Relaxed structures: Fm-3m CaF2(110) on Fd-3m La2Zr2O7(110)

4 cells of CaF2(110) on 1 of La2Zr2O7(110), with [1-10] along [1-10]; the film is strained by −0.6% and −0.6% in the plane and +0.6% along its normal. The learned potential PET-MAD placed the film on the substrate, for up to three pairs of terminations. DFT then relaxed up to 6 Å on each side of the interface, with the rest of the substrate held and the rest of the film rigid, and the same atoms of each slab alone.

The strained slab of Fm-3m CaF2(110) alone (40 Ca and 80 F atoms), relaxed in r2SCAN+rVV10:
120
Lattice="7.6252 0 0 0 10.7837 0 0 0 30.72" pbc="T T F"
F 0 0.181 6.677
F 3.813 0.183 6.678
F 0 2.765 6.678
F 3.813 2.764 6.679
F 0.001 5.573 6.677
F 3.813 5.575 6.678
F 0 8.157 6.678
F 3.813 8.155 6.679
Ca 1.907 1.473 6.843
Ca 5.72 1.474 6.843
Ca 1.906 6.865 6.843
Ca 5.72 6.865 6.843
Ca 0 4.169 8.54
Ca 3.813 4.17 8.54
Ca 0 9.562 8.54
Ca 3.813 9.561 8.54
F 1.907 0.125 8.637
F 5.719 0.124 8.637
F 1.907 2.823 8.637
F 5.719 2.823 8.637
F 1.907 5.516 8.637
F 5.719 5.516 8.637
F 1.906 8.215 8.637
F 5.719 8.215 8.637
F 0 0.12 10.533
F 3.812 0.12 10.533
F 0 2.828 10.533
F 3.812 2.828 10.533
F 0 5.512 10.533
F 3.812 5.512 10.533
F 0 8.22 10.533
F 3.812 8.22 10.533
Ca 1.906 1.474 10.565
Ca 5.718 1.474 10.565
Ca 1.906 6.866 10.565
Ca 5.719 6.866 10.565
F 1.905 0.131 12.467
F 5.718 0.131 12.467
F 1.906 2.817 12.467
F 5.718 2.817 12.467
Ca -0.001 4.17 12.467
Ca 3.812 4.17 12.467
F 1.905 5.523 12.467
F 5.718 5.523 12.467
F 1.906 8.209 12.467
F 5.718 8.209 12.467
Ca -0.001 9.562 12.467
Ca 3.812 9.562 12.467
F -0.001 0.121 14.396
F 3.812 0.121 14.396
Ca 1.906 1.474 14.396
Ca 5.718 1.474 14.396
F 3.812 2.827 14.396
F 7.624 2.827 14.396
F -0.001 5.513 14.396
F 3.812 5.513 14.396
Ca 1.906 6.866 14.396
Ca 5.718 6.866 14.396
F 3.812 8.219 14.396
F 7.624 8.219 14.396
F 1.905 0.131 16.326
F 5.718 0.131 16.326
F 1.906 2.817 16.326
F 5.718 2.817 16.326
Ca -0.001 4.17 16.326
Ca 3.812 4.17 16.326
F 1.905 5.523 16.326
F 5.718 5.523 16.326
F 1.906 8.209 16.326
F 5.718 8.209 16.326
Ca -0.001 9.562 16.326
Ca 3.812 9.562 16.326
F -0.001 0.121 18.256
F 3.812 0.121 18.256
Ca 1.906 1.474 18.256
Ca 5.718 1.474 18.256
F 3.812 2.827 18.256
F 7.624 2.827 18.256
F -0.001 5.513 18.256
F 3.812 5.513 18.256
Ca 1.906 6.866 18.256
Ca 5.718 6.866 18.256
F 3.812 8.219 18.256
F 7.624 8.219 18.256
F 1.907 0.132 20.197
F 5.719 0.132 20.197
F 1.907 2.813 20.198
F 5.719 2.813 20.198
Ca 0 4.169 20.165
Ca 3.813 4.169 20.165
F 1.907 5.524 20.197
F 5.719 5.524 20.197
F 1.907 8.205 20.198
F 5.719 8.205 20.198
Ca 0 9.561 20.165
Ca 3.813 9.561 20.165
F 0.002 0.127 22.093
F 3.814 0.127 22.093
F 0.001 2.819 22.094
F 3.814 2.819 22.094
F 0.002 5.519 22.093
F 3.814 5.519 22.093
F 0.001 8.211 22.094
F 3.814 8.211 22.094
Ca 1.907 1.473 22.194
Ca 5.719 1.473 22.194
Ca 1.907 6.864 22.194
Ca 5.719 6.864 22.194
Ca 0.002 4.168 23.883
Ca 3.815 4.168 23.883
Ca 0.002 9.559 23.883
Ca 3.815 9.559 23.883
F 1.909 0.062 24.062
F 5.722 0.062 24.062
F 1.908 2.88 24.069
F 5.721 2.88 24.069
F 1.909 5.454 24.062
F 5.722 5.454 24.062
F 1.908 8.272 24.069
F 5.721 8.272 24.069
